Relaxed crystal structures

MgCo2 (P63/mmc), relaxed in r2SCAN:
{"group": "P6_3/mmc", "cell": {"a": 4.82, "c": 7.868}, "sites": [["Mg", "4f", "1/3", "2/3", 0.0621], ["Co", "2a", 0, 0, 0], ["Co", "6h", 0.8305, 0.661, 0.25]]}

Fe5Ir7 (I-4m2), relaxed in r2SCAN:
{"group": "I-4m2", "cell": {"a": 3.737, "c": 23.076}, "sites": [["Fe", "2a", 0, 0, 0], ["Fe", "4f", 0, 0.5, 0.0835], ["Fe", "4e", 0, 0, 0.333], ["Ir", "2b", 0, 0, 0.5], ["Ir", "4f", 0, 0.5, 0.9168], ["Ir", "4e", 0, 0, 0.1659], ["Ir", "2c", 0, 0.5, 0.25], ["Ir", "2d", 0, 0.5, 0.75]]}
